Relaxed structures from a DFT study of these cases:
- MoF6 adsorbed on a full inhibitor layer of butylphosphonic acid (bound by BuPO3H2 → PC4H10O3* + ½ H2; 5.6 per nm²) on bare TiN(100)
- the reaction [C4H9O3P]H* + MoF6 → [C4H9O3P]MoF5* + HF at a full inhibitor layer of butylphosphonic acid (bound by BuPO3H2 → PC4H10O3* + ½ H2; 5.6 per nm²) on bare TiN(100)
- the reaction MoF6 → MoF5* + F* at a full inhibitor layer of butylphosphonic acid (bound by BuPO3H2 → PC4H10O3* + ½ H2; 5.6 per nm²) on bare TiN(100)
- MoF6 adsorbed on a full inhibitor layer of butylphosphonic acid (bound by BuPO3H2 → PC4H10O3* + ½ H2; 5.6 per nm²), less one molecule per cell, on bare TiN(100)
- the reaction [C4H9O3P]H* + MoF6 → [C4H9O3P]MoF5* + HF at a full inhibitor layer of butylphosphonic acid (bound by BuPO3H2 → PC4H10O3* + ½ H2; 5.6 per nm²), less one molecule per cell, on bare TiN(100)
- the reaction MoF6 → MoF6* (between the inhibitors) at a full inhibitor layer of butylphosphonic acid (bound by BuPO3H2 → PC4H10O3* + ½ H2; 5.6 per nm²), less one molecule per cell, on bare TiN(100)

They can include metastable forms and reference structures, such as a clean host or a free molecule. Learned potentials proposed many of the starting structures, and made any amorphous part.

A slab (C40F6H100MoN80O30P10Ti80), relaxed in r2SCAN+rVV10 with the first 80 atoms held:
347
Lattice="13.3585 0 0 0 13.3585 0 0 0 32.5" pbc="T T F"
N 0 0 6
N 6.679 0 6
Ti 4.676 0.668 6
Ti 11.355 0.668 6
N 2.672 1.336 6
N 9.351 1.336 6
Ti 0.668 2.004 6
Ti 7.347 2.004 6
N 5.343 2.672 6
N 12.023 2.672 6
Ti 3.34 3.34 6
Ti 10.019 3.34 6
N 1.336 4.008 6
N 8.015 4.008 6
Ti 6.011 4.676 6
Ti 12.691 4.676 6
N 4.008 5.343 6
N 10.687 5.343 6
Ti 2.004 6.011 6
Ti 8.683 6.011 6
N 0 6.679 6
N 6.679 6.679 6
Ti 4.676 7.347 6
Ti 11.355 7.347 6
N 2.672 8.015 6
N 9.351 8.015 6
Ti 0.668 8.683 6
Ti 7.347 8.683 6
N 5.343 9.351 6
N 12.023 9.351 6
Ti 3.34 10.019 6
Ti 10.019 10.019 6
N 1.336 10.687 6
N 8.015 10.687 6
Ti 6.011 11.355 6
Ti 12.691 11.355 6
N 4.008 12.023 6
N 10.687 12.023 6
Ti 2.004 12.691 6
Ti 8.683 12.691 6
Ti 0 0 8.112
Ti 6.679 0 8.112
N 4.676 0.668 8.112
N 11.355 0.668 8.112
Ti 2.672 1.336 8.112
Ti 9.351 1.336 8.112
N 0.668 2.004 8.112
N 7.347 2.004 8.112
Ti 5.343 2.672 8.112
Ti 12.023 2.672 8.112
N 3.34 3.34 8.112
N 10.019 3.34 8.112
Ti 1.336 4.008 8.112
Ti 8.015 4.008 8.112
N 6.011 4.676 8.112
N 12.691 4.676 8.112
Ti 4.008 5.343 8.112
Ti 10.687 5.343 8.112
N 2.004 6.011 8.112
N 8.683 6.011 8.112
Ti 0 6.679 8.112
Ti 6.679 6.679 8.112
N 4.676 7.347 8.112
N 11.355 7.347 8.112
Ti 2.672 8.015 8.112
Ti 9.351 8.015 8.112
N 0.668 8.683 8.112
N 7.347 8.683 8.112
Ti 5.343 9.351 8.112
Ti 12.023 9.351 8.112
N 3.34 10.019 8.112
N 10.019 10.019 8.112
Ti 1.336 10.687 8.112
Ti 8.015 10.687 8.112
N 6.011 11.355 8.112
N 12.691 11.355 8.112
Ti 4.008 12.023 8.112
Ti 10.687 12.023 8.112
N 2.004 12.691 8.112
N 8.683 12.691 8.112
Ti 4.675 0.672 10.226
Ti 11.356 0.666 10.22
Ti 0.668 2.008 10.227
Ti 7.349 2.002 10.221
Ti 3.341 3.337 10.221
Ti 10.018 3.343 10.227
Ti 6.011 4.679 10.227
Ti 12.693 4.673 10.221
Ti 2.004 6.015 10.227
Ti 8.684 6.009 10.221
Ti 4.677 7.345 10.221
Ti 11.354 7.35 10.226
Ti 0.67 8.68 10.22
Ti 7.346 8.686 10.227
Ti 3.339 10.022 10.227
Ti 10.02 10.016 10.22
Ti 6.013 11.352 10.22
Ti 12.69 11.358 10.226
Ti 2.005 12.688 10.22
Ti 8.682 12.694 10.226
N 0.002 0.002 10.256
N 6.679 0 10.256
N 2.671 1.335 10.256
N 9.353 1.338 10.257
N 5.346 2.673 10.257
N 12.022 2.671 10.256
N 1.338 4.009 10.258
N 8.014 4.007 10.257
N 4.007 5.343 10.257
N 10.689 5.345 10.257
N -0.001 6.679 10.257
N 6.681 6.681 10.257
N 2.674 8.016 10.258
N 9.35 8.014 10.257
N 5.343 9.35 10.257
N 12.025 9.352 10.256
N 1.335 10.686 10.256
N 8.017 10.688 10.256
N 4.01 12.024 10.256
N 10.686 12.022 10.256
N 4.668 0.686 12.3
N 11.362 0.651 12.28
N 0.661 2.022 12.301
N 7.354 1.987 12.281
N 3.347 3.322 12.282
N 10.012 3.358 12.301
N 6.004 4.694 12.3
N 12.698 4.658 12.281
N 1.997 6.029 12.301
N 8.69 5.994 12.281
N 4.682 7.33 12.28
N 11.347 7.365 12.301
N 0.675 8.665 12.28
N 7.34 8.701 12.301
N 3.332 10.036 12.302
N 10.025 10.001 12.28
N 6.018 11.337 12.28
N 12.683 11.372 12.3
N 2.01 12.672 12.279
N 8.676 12.709 12.3
Ti 6.685 0.002 12.383
Ti 13.357 0.002 12.365
Ti 2.677 1.336 12.383
Ti 9.351 1.339 12.366
Ti 5.343 2.675 12.368
Ti 12.029 2.673 12.383
Ti 1.336 4.01 12.37
Ti 8.021 4.009 12.385
Ti 4.013 5.345 12.386
Ti 10.686 5.346 12.366
Ti 0.006 6.68 12.384
Ti 6.678 6.682 12.368
Ti 2.671 8.017 12.369
Ti 9.356 8.016 12.385
Ti 5.349 9.351 12.386
Ti 12.021 9.353 12.364
Ti 1.341 10.687 12.382
Ti 8.014 10.689 12.365
Ti 4.007 12.025 12.365
Ti 10.692 12.024 12.382
O 2.488 1.199 14.343
O 11.842 2.543 14.344
O 7.832 3.883 14.345
O 3.828 5.218 14.346
O 13.178 6.549 14.345
O 9.166 7.885 14.345
O 5.162 9.216 14.346
O 1.151 10.554 14.343
O 10.503 11.892 14.344
O 6.498 13.228 14.343
O 0.198 0.095 14.428
O 9.555 1.435 14.432
O 5.546 2.774 14.431
O 1.543 4.106 14.435
O 10.89 5.441 14.43
O 6.878 6.778 14.431
O 2.876 8.107 14.434
O 12.221 9.445 14.428
O 8.215 10.787 14.43
O 4.211 12.12 14.426
P 1.305 0.817 15.224
P 10.66 2.161 15.227
P 6.651 3.498 15.229
P 2.65 4.829 15.233
P 11.994 6.167 15.226
P 7.982 7.504 15.228
P 3.978 8.837 15.23
P 13.325 10.172 15.223
P 9.32 11.512 15.225
P 5.314 12.848 15.223
H 8.915 0.253 15.28
H 4.907 1.589 15.277
H 0.905 2.918 15.284
H 10.249 4.259 15.283
H 6.234 5.595 15.289
H 2.235 6.925 15.294
H 11.581 8.265 15.276
H 7.573 9.603 15.277
H 3.572 10.938 15.268
H 12.916 12.271 15.273
O 4.753 0.798 15.872
O 0.751 2.125 15.879
O 10.103 3.468 15.882
O 6.094 4.804 15.888
O 2.091 6.135 15.893
O 11.434 7.476 15.877
O 7.426 8.815 15.878
O 3.417 10.151 15.869
O 12.764 11.481 15.872
O 8.764 12.821 15.878
H 11.322 0.166 16.297
H 7.322 1.502 16.28
H 3.313 2.83 16.28
H 12.651 4.175 16.304
H 8.634 5.512 16.314
H 4.627 6.852 16.349
H 0.629 8.181 16.303
H 9.975 9.517 16.304
H 5.967 10.854 16.306
H 1.966 12.176 16.287
C 11.191 1.197 16.634
C 7.184 2.529 16.629
C 3.178 3.856 16.632
C 12.521 5.208 16.637
C 8.51 6.547 16.641
C 0.492 9.213 16.635
C 9.846 10.55 16.636
C 5.839 11.888 16.635
C 1.829 13.205 16.629
C 4.501 7.894 16.656
H 2.821 0.238 16.864
H 12.186 1.587 16.861
H 8.176 2.922 16.86
H 4.17 4.244 16.876
H 0.159 5.596 16.862
H 9.508 6.934 16.859
H 5.498 8.285 16.874
H 1.484 9.607 16.866
H 10.841 10.939 16.863
H 6.834 12.278 16.86
H 1.266 3.615 17.63
H 9.313 0.892 17.673
H 5.303 2.214 17.667
H 10.641 4.914 17.678
H 6.641 6.246 17.707
H 2.637 7.58 17.716
H 11.967 8.906 17.665
H 7.965 10.253 17.674
H 3.963 11.582 17.677
H 13.308 12.874 17.657
C 10.316 1.259 17.889
C 6.312 2.565 17.886
C 2.29 3.893 17.879
C 11.646 5.277 17.891
C 7.644 6.628 17.902
C 3.624 8.005 17.906
C 12.968 9.277 17.885
C 8.968 10.621 17.889
C 4.962 11.965 17.888
C 0.945 13.257 17.878
H 3.476 9.063 18.15
H 0.829 0.938 18.2
H 10.215 2.3 18.214
H 6.222 3.596 18.246
H 11.55 6.319 18.212
H 7.536 7.675 18.204
H 12.863 10.319 18.204
H 8.868 11.664 18.206
H 4.851 13.01 18.193
H 2.26 4.915 18.276
H 2.931 1.945 18.511
H 7.082 0.685 18.581
H 1.748 11.42 18.649
H 12.41 3.424 18.658
H 8.434 4.8 18.704
H 0.394 7.432 18.659
H 9.737 8.773 18.667
H 5.746 10.133 18.689
H 11.091 12.765 18.65
C 2.821 2.946 18.95
H 4.435 6.249 18.864
C 10.923 0.429 19.015
C 6.917 1.694 18.982
C 12.253 4.449 19.018
C 8.272 5.833 19.041
C 0.215 8.455 19.017
C 9.571 9.798 19.022
C 5.576 11.163 19.03
C 1.558 12.44 19.01
C 4.253 7.304 19.105
H 7.909 2.082 19.237
H 3.822 3.264 19.247
H 11.913 0.826 19.26
H 13.249 4.837 19.254
H 9.268 6.238 19.252
H 5.239 7.742 19.298
H 1.201 8.86 19.264
H 10.562 10.195 19.266
H 6.565 11.571 19.263
H 2.538 12.857 19.264
H 0.93 2.521 19.932
H 5.069 1.219 20.023
H 13.072 11.942 20.043
H 10.419 3.988 20.09
H 6.449 5.394 20.137
H 11.733 7.974 20.064
H 7.725 9.341 20.069
H 3.733 10.724 20.086
H 9.081 13.314 20.063
C 6.061 1.628 20.235
C 1.933 2.876 20.183
H 2.461 6.845 20.243
C 10.063 0.388 20.269
C 11.404 4.422 20.28
C 7.433 5.832 20.31
C 12.712 8.414 20.27
C 8.708 9.771 20.275
C 4.719 11.15 20.287
C 0.689 12.386 20.258
C 3.397 7.399 20.359
H 1.833 3.859 20.649
H 3.144 8.438 20.583
H 0.517 0.028 20.662
H 9.901 1.391 20.672
H 5.92 2.622 20.659
H 11.248 5.43 20.673
H 7.28 6.847 20.684
H 12.545 9.418 20.668
H 8.552 10.778 20.669
H 4.572 12.16 20.676
H 2.355 2.208 20.934
H 6.522 1.006 21.005
H 1.162 11.791 21.042
H 11.885 3.835 21.064
F 4.474 4.528 21.14
H 7.911 5.257 21.104
H 13.187 7.822 21.054
H 9.173 9.176 21.062
H 5.183 10.555 21.076
H 10.535 13.149 21.051
H 3.918 6.991 21.222
F 4.083 2.493 22.745
F 6.317 3.85 22.875
Mo 4.515 4.283 23.004
F 2.713 4.73 23.048
F 4.975 6.073 23.195
F 4.538 4.043 24.831

A slab (C40F6H100MoN80O30P10Ti80), relaxed in r2SCAN+rVV10 with the first 80 atoms held:
347
Lattice="13.3585 0 0 0 13.3585 0 0 0 32.5" pbc="T T F"
N 0 0 6
N 6.679 0 6
Ti 4.676 0.668 6
Ti 11.355 0.668 6
N 2.672 1.336 6
N 9.351 1.336 6
Ti 0.668 2.004 6
Ti 7.347 2.004 6
N 5.343 2.672 6
N 12.023 2.672 6
Ti 3.34 3.34 6
Ti 10.019 3.34 6
N 1.336 4.008 6
N 8.015 4.008 6
Ti 6.011 4.676 6
Ti 12.691 4.676 6
N 4.008 5.343 6
N 10.687 5.343 6
Ti 2.004 6.011 6
Ti 8.683 6.011 6
N 0 6.679 6
N 6.679 6.679 6
Ti 4.676 7.347 6
Ti 11.355 7.347 6
N 2.672 8.015 6
N 9.351 8.015 6
Ti 0.668 8.683 6
Ti 7.347 8.683 6
N 5.343 9.351 6
N 12.023 9.351 6
Ti 3.34 10.019 6
Ti 10.019 10.019 6
N 1.336 10.687 6
N 8.015 10.687 6
Ti 6.011 11.355 6
Ti 12.691 11.355 6
N 4.008 12.023 6
N 10.687 12.023 6
Ti 2.004 12.691 6
Ti 8.683 12.691 6
Ti 0 0 8.112
Ti 6.679 0 8.112
N 4.676 0.668 8.112
N 11.355 0.668 8.112
Ti 2.672 1.336 8.112
Ti 9.351 1.336 8.112
N 0.668 2.004 8.112
N 7.347 2.004 8.112
Ti 5.343 2.672 8.112
Ti 12.023 2.672 8.112
N 3.34 3.34 8.112
N 10.019 3.34 8.112
Ti 1.336 4.008 8.112
Ti 8.015 4.008 8.112
N 6.011 4.676 8.112
N 12.691 4.676 8.112
Ti 4.008 5.343 8.112
Ti 10.687 5.343 8.112
N 2.004 6.011 8.112
N 8.683 6.011 8.112
Ti 0 6.679 8.112
Ti 6.679 6.679 8.112
N 4.676 7.347 8.112
N 11.355 7.347 8.112
Ti 2.672 8.015 8.112
Ti 9.351 8.015 8.112
N 0.668 8.683 8.112
N 7.347 8.683 8.112
Ti 5.343 9.351 8.112
Ti 12.023 9.351 8.112
N 3.34 10.019 8.112
N 10.019 10.019 8.112
Ti 1.336 10.687 8.112
Ti 8.015 10.687 8.112
N 6.011 11.355 8.112
N 12.691 11.355 8.112
Ti 4.008 12.023 8.112
Ti 10.687 12.023 8.112
N 2.004 12.691 8.112
N 8.683 12.691 8.112
Ti 4.675 0.671 10.226
Ti 11.357 0.666 10.22
Ti 0.668 2.008 10.227
Ti 7.349 2.002 10.22
Ti 3.342 3.337 10.221
Ti 10.019 3.344 10.226
Ti 6.012 4.68 10.228
Ti 12.693 4.674 10.221
Ti 2.003 6.015 10.227
Ti 8.684 6.01 10.222
Ti 4.678 7.344 10.222
Ti 11.354 7.351 10.227
Ti 0.669 8.68 10.221
Ti 7.347 8.685 10.228
Ti 3.339 10.021 10.227
Ti 10.02 10.016 10.221
Ti 6.013 11.351 10.22
Ti 12.69 11.358 10.227
Ti 2.005 12.688 10.22
Ti 8.683 12.694 10.226
N 0.002 0.002 10.257
N 6.679 -0.001 10.256
N 2.671 1.335 10.256
N 9.353 1.338 10.257
N 5.346 2.673 10.258
N 12.022 2.672 10.256
N 1.338 4.009 10.258
N 8.015 4.007 10.257
N 4.008 5.343 10.257
N 10.689 5.345 10.258
N -0.001 6.679 10.258
N 6.682 6.681 10.261
N 2.674 8.016 10.258
N 9.35 8.015 10.258
N 5.343 9.35 10.258
N 12.024 9.352 10.258
N 1.335 10.686 10.257
N 8.017 10.688 10.258
N 4.009 12.023 10.256
N 10.686 12.022 10.256
N 4.668 0.685 12.3
N 11.362 0.652 12.281
N 0.661 2.022 12.301
N 7.354 1.985 12.279
N 3.348 3.322 12.281
N 10.012 3.358 12.3
N 6.005 4.693 12.303
N 12.698 4.659 12.283
N 1.996 6.029 12.302
N 8.691 5.995 12.284
N 4.684 7.329 12.282
N 11.348 7.365 12.301
N 0.674 8.665 12.282
N 7.341 8.7 12.306
N 3.331 10.035 12.302
N 10.026 10.002 12.282
N 6.018 11.335 12.279
N 12.682 11.373 12.301
N 2.01 12.672 12.28
N 8.676 12.709 12.3
Ti -0.001 0.003 12.367
Ti 6.685 0 12.381
Ti 2.678 1.336 12.383
Ti 9.351 1.339 12.365
Ti 5.343 2.672 12.369
Ti 12.03 2.674 12.383
Ti 1.336 4.011 12.37
Ti 8.021 4.008 12.386
Ti 4.016 5.344 12.385
Ti 10.686 5.346 12.369
Ti 0.005 6.68 12.387
Ti 6.683 6.683 12.377
Ti 2.669 8.016 12.37
Ti 9.358 8.016 12.389
Ti 5.349 9.35 12.387
Ti 12.02 9.353 12.37
Ti 1.34 10.687 12.384
Ti 8.015 10.689 12.367
Ti 4.005 12.023 12.364
Ti 10.693 12.024 12.383
O 2.489 1.203 14.343
O 11.841 2.549 14.345
O 7.837 3.87 14.343
O 3.829 5.217 14.343
O 13.171 6.554 14.349
O 5.155 9.215 14.347
O 1.144 10.553 14.344
O 10.505 11.9 14.345
O 6.494 13.218 14.339
O 0.2 0.1 14.429
O 9.555 1.444 14.426
O 5.55 2.759 14.428
O 1.545 4.105 14.432
O 10.885 5.447 14.431
O 6.9 6.778 14.443
O 9.183 7.888 14.354
O 2.87 8.103 14.43
O 12.214 9.447 14.433
O 8.221 10.791 14.43
O 4.204 12.113 14.42
P 1.305 0.825 15.226
P 10.658 2.17 15.226
P 6.655 3.486 15.227
P 2.653 4.826 15.231
P 11.992 6.164 15.233
P 8 7.513 15.241
P 3.969 8.837 15.228
P 13.318 10.176 15.226
P 9.318 11.528 15.226
P 5.31 12.835 15.219
H 8.916 0.272 15.26
H 4.909 1.576 15.274
H 0.905 2.925 15.281
H 10.24 4.267 15.281
H 6.256 5.587 15.281
H 2.233 6.921 15.291
H 11.562 8.255 15.305
H 7.588 9.614 15.273
H 3.556 10.937 15.261
H 12.915 12.278 15.274
O 4.751 0.784 15.868
O 0.749 2.134 15.877
O 10.099 3.476 15.881
O 6.095 4.794 15.872
O 2.094 6.131 15.891
O 11.435 7.464 15.904
O 7.437 8.828 15.877
O 3.402 10.15 15.862
O 12.764 11.489 15.874
O 8.755 12.842 15.86
H 11.308 0.173 16.306
H 7.343 1.495 16.27
H 3.317 2.824 16.278
H 12.646 4.153 16.267
H 4.63 6.858 16.331
H 0.61 8.185 16.319
H 5.972 10.836 16.284
H 1.956 12.186 16.301
H 8.649 5.533 16.361
H 9.962 9.55 16.361
C 11.185 1.207 16.636
C 7.183 2.515 16.628
C 3.194 3.853 16.626
C 12.533 5.181 16.621
C 4.495 7.894 16.65
C 0.481 9.221 16.643
C 5.833 11.866 16.624
C 1.831 13.219 16.634
C 8.493 6.568 16.678
C 9.841 10.595 16.658
H 4.192 4.237 16.847
H 0.179 5.555 16.83
H 2.827 0.246 16.86
H 12.183 1.592 16.856
H 8.165 2.923 16.878
H 5.489 8.292 16.868
H 1.477 9.609 16.87
H 10.84 10.984 16.867
H 6.823 12.261 16.86
H 9.467 6.97 16.967
H 6.519 6.325 17.508
H 5.29 2.167 17.627
H 3.952 11.529 17.648
H 9.315 0.901 17.688
H 1.321 3.569 17.68
H 10.67 4.915 17.718
H 2.624 7.584 17.694
H 11.955 8.936 17.683
H 7.986 10.287 17.735
H 13.309 12.927 17.676
C 7.502 6.638 17.847
C 10.314 1.287 17.892
C 6.291 2.52 17.873
C 2.335 3.905 17.892
C 11.699 5.23 17.904
C 3.618 7.982 17.901
C 12.96 9.305 17.893
C 8.971 10.721 17.911
C 4.945 11.921 17.87
C 0.957 13.29 17.889
H 8.82 11.78 18.145
H 0.862 0.975 18.21
H 10.197 2.334 18.192
H 2.267 4.942 18.241
H 7.409 7.679 18.175
H 3.49 9.033 18.179
H 12.861 10.352 18.199
H 4.819 12.963 18.179
H 6.19 3.54 18.256
H 11.658 6.262 18.268
H 7.12 0.645 18.516
H 12.442 3.324 18.547
H 3.039 2.01 18.612
H 8.315 4.817 18.685
H 0.37 7.466 18.694
H 5.774 10.102 18.657
H 1.718 11.436 18.661
H 11.109 12.824 18.702
H 4.413 6.181 18.792
H 9.801 8.978 18.849
C 10.935 0.496 19.037
C 6.883 1.624 18.957
C 2.943 3.037 18.989
C 12.324 4.331 18.967
C 7.908 5.773 19.041
C 0.208 8.497 19.034
C 5.558 11.119 19.012
C 1.561 12.463 19.018
C 4.218 7.221 19.082
C 9.621 10.029 19.103
H 3.957 3.384 19.199
H 13.337 4.686 19.18
H 11.925 0.909 19.262
H 7.837 2.047 19.287
H 5.194 7.648 19.341
H 1.203 8.894 19.261
H 10.609 10.47 19.278
H 6.526 11.557 19.277
H 2.556 12.853 19.256
H 9.825 6.712 19.466
H 7.006 5.525 19.605
H 5.021 0.978 19.866
C 8.891 6.459 19.974
H 3.706 10.598 20.015
H 9.101 0.053 20.106
H 1.13 2.657 20.13
H 10.504 3.933 20.09
H 2.354 6.756 20.091
H 11.733 8.057 20.115
H 13.075 12.024 20.076
C 5.969 1.437 20.158
H 7.816 9.636 20.246
C 4.674 11.049 20.249
C 10.083 0.49 20.297
C 2.144 3.04 20.282
C 11.534 4.257 20.264
C 3.309 7.247 20.302
C 12.718 8.494 20.296
C 0.707 12.442 20.276
H 8.454 7.378 20.366
C 8.791 10.113 20.374
H 5.738 2.391 20.627
H 3.091 8.274 20.608
H 0.566 0.091 20.674
H 9.922 1.503 20.673
H 2.064 4.052 20.689
H 12.564 9.509 20.67
H 8.616 11.152 20.663
H 4.487 12.043 20.66
H 11.491 5.23 20.755
H 9.133 5.825 20.826
H 6.433 0.8 20.914
F 5.096 4.635 20.899
H 2.63 2.425 21.042
H 11.994 3.554 20.961
H 5.14 10.447 21.032
H 3.763 6.739 21.149
H 13.198 7.918 21.09
H 1.173 11.84 21.059
H 10.558 13.271 21.092
H 9.293 9.617 21.207
F 7.485 4.114 21.79
F 6.486 6.55 21.983
Mo 5.953 4.859 22.56
F 5.381 3.166 23.057
F 4.395 5.59 23.251
F 6.845 5.087 24.159
